Relaxed structures: P42/mnm MoO2(100) on I4/mcm Hf2Si(101)

4 cells of MoO2(100) on 2 of Hf2Si(101), with [001] along [1-1-1]; the film is strained by +4.8% and −2.2% in the plane and −2.8% along its normal. The learned potential PET-MAD placed the film on the substrate, for up to three pairs of terminations. DFT then relaxed up to 6 Å on each side of the interface, with the rest of the substrate held and the rest of the film rigid, and the same atoms of each slab alone.

The interface (24 Hf, 20 Mo, 40 O and 12 Si atoms), relaxed in r2SCAN+rVV10:
96
Lattice="5.2934 0 0 2.5117 10.2844 0 0 0 38.4" pbc="T T F"
Hf 4.273 4.702 7.566
Hf 5.529 9.844 7.566
Si 0.401 0.236 7.714
Si 1.657 5.378 7.714
Hf 1.686 2.634 8.269
Hf 2.942 7.776 8.269
Hf 4.276 2.051 9.422
Hf 5.532 7.193 9.422
Si 5.666 4.44 9.857
Si 6.922 9.582 9.857
Hf 1.769 0.076 10.201
Hf 3.025 5.218 10.201
Hf 1.747 2.679 11.487
Hf 3.002 7.821 11.487
Si 4.396 3.45 11.858
Si 5.652 8.592 11.858
Hf 4.52 0.694 12.258
Hf 5.776 5.836 12.258
Hf 1.758 0.072 13.523
Hf 3.003 5.209 13.532
Si 3.119 2.446 13.879
Si 4.383 7.608 13.899
Hf 5.755 3.222 14.267
Hf 7.018 8.369 14.28
Hf 5.792 5.83 15.543
Hf 4.486 0.711 15.564
Si 3.188 6.607 15.933
Si 1.869 1.462 15.952
Hf 3.255 3.888 16.179
Hf 4.497 9.015 16.288
Hf 7.063 8.235 17.514
Hf 5.713 3.147 17.593
Si 0.456 0.351 17.887
Si 1.832 5.46 17.913
Hf 3.157 1.31 18.535
Hf 4.396 6.439 18.469
O 5.316 8.353 18.689
O 1.925 2.819 19.129
O 2.801 7.81 19.247
O 4.647 2.759 19.294
Mo 3.306 4.267 19.73
Mo 3.867 9.467 19.872
Mo 6.804 9.325 20.08
Mo 6.226 4.189 20.258
O 4.867 5.633 20.453
O 2.813 0.463 20.624
O 0.094 0.33 21.007
O 2.291 5.42 21.028
O 6.389 7.917 21.403
O 3.848 8.125 21.413
O 1.203 2.781 21.524
O 3.804 3.043 21.483
Mo 2.688 1.735 22.411
Mo 5.06 1.744 22.436
Mo 2.575 6.866 22.389
Mo 4.981 6.907 22.423
O 1.249 0.627 23.412
O 6.421 5.764 23.398
O 3.867 0.518 23.455
O 3.796 5.675 23.451
O 2.45 8.298 23.731
O 2.523 3.118 23.792
O 5.139 3.134 23.788
O 5.057 8.267 23.765
Mo 1.173 4.269 24.783
Mo 3.82 4.269 24.783
Mo 3.753 9.411 24.783
Mo 6.399 9.411 24.783
O 2.556 0.193 25.916
O 5.203 0.193 25.916
O 2.489 5.335 25.916
O 5.135 5.335 25.916
O 1.205 2.771 26.089
O 3.851 2.771 26.089
O 3.784 7.913 26.089
O 6.431 7.913 26.089
Mo 2.536 1.678 27.126
Mo 5.183 1.678 27.126
Mo 2.468 6.82 27.126
Mo 5.115 6.82 27.126
O 1.217 0.644 28.353
O 3.864 0.644 28.353
O 3.796 5.787 28.353
O 6.443 5.787 28.353
O 2.505 3.135 28.578
O 5.152 3.135 28.578
O 2.438 8.278 28.578
O 5.085 8.278 28.578
Mo 1.174 4.304 29.468
Mo 3.82 4.304 29.468
Mo 3.753 9.446 29.468
Mo 6.4 9.446 29.468
O 2.5 4.401 30.84
O 5.147 4.401 30.84
O 2.433 9.543 30.84
O 5.079 9.543 30.84

The strained slab of P42/mnm MoO2(100) alone (20 Mo and 40 O atoms), relaxed in r2SCAN+rVV10:
60
Lattice="5.2934 0 0 2.5117 10.2844 0 0 0 25.6" pbc="T T F"
O 2.486 4.088 6.786
O 5.097 4.096 6.782
O 2.374 9.238 6.783
O 5.076 9.238 6.779
Mo 1.146 4.299 8.14
Mo 3.728 9.424 8.121
Mo 3.795 4.222 8.177
Mo 6.373 9.383 8.191
O 2.525 0.344 8.962
O 5.187 0.345 8.954
O 2.494 5.487 8.956
O 5.082 5.488 8.961
O 1.17 2.829 9.239
O 3.75 7.969 9.241
O 3.819 2.727 9.314
O 6.396 7.873 9.309
Mo 2.385 1.744 10.469
Mo 5.261 1.737 10.468
Mo 2.548 6.881 10.466
Mo 4.963 6.885 10.468
O 1.186 0.595 11.532
O 3.832 0.672 11.456
O 3.764 5.732 11.531
O 6.412 5.817 11.453
O 2.456 3.199 11.721
O 5.145 3.194 11.72
O 2.423 8.335 11.72
O 5.043 8.342 11.721
Mo 1.146 4.287 12.817
Mo 3.792 4.287 12.817
Mo 3.725 9.429 12.817
Mo 6.372 9.429 12.817
O 2.528 0.211 13.95
O 5.175 0.211 13.95
O 2.461 5.354 13.95
O 5.108 5.354 13.95
O 1.177 2.789 14.123
O 3.824 2.789 14.123
O 3.756 7.931 14.123
O 6.403 7.931 14.123
Mo 2.508 1.696 15.16
Mo 5.155 1.696 15.16
Mo 2.441 6.839 15.16
Mo 5.087 6.839 15.16
O 1.189 0.663 16.387
O 3.836 0.663 16.387
O 3.768 5.805 16.387
O 6.415 5.805 16.387
O 2.478 3.154 16.612
O 5.124 3.154 16.612
O 2.41 8.296 16.612
O 5.057 8.296 16.612
Mo 1.146 4.322 17.502
Mo 3.793 4.322 17.502
Mo 3.725 9.465 17.502
Mo 6.372 9.465 17.502
O 2.473 4.419 18.874
O 5.119 4.419 18.874
O 2.405 9.562 18.874
O 5.052 9.562 18.874
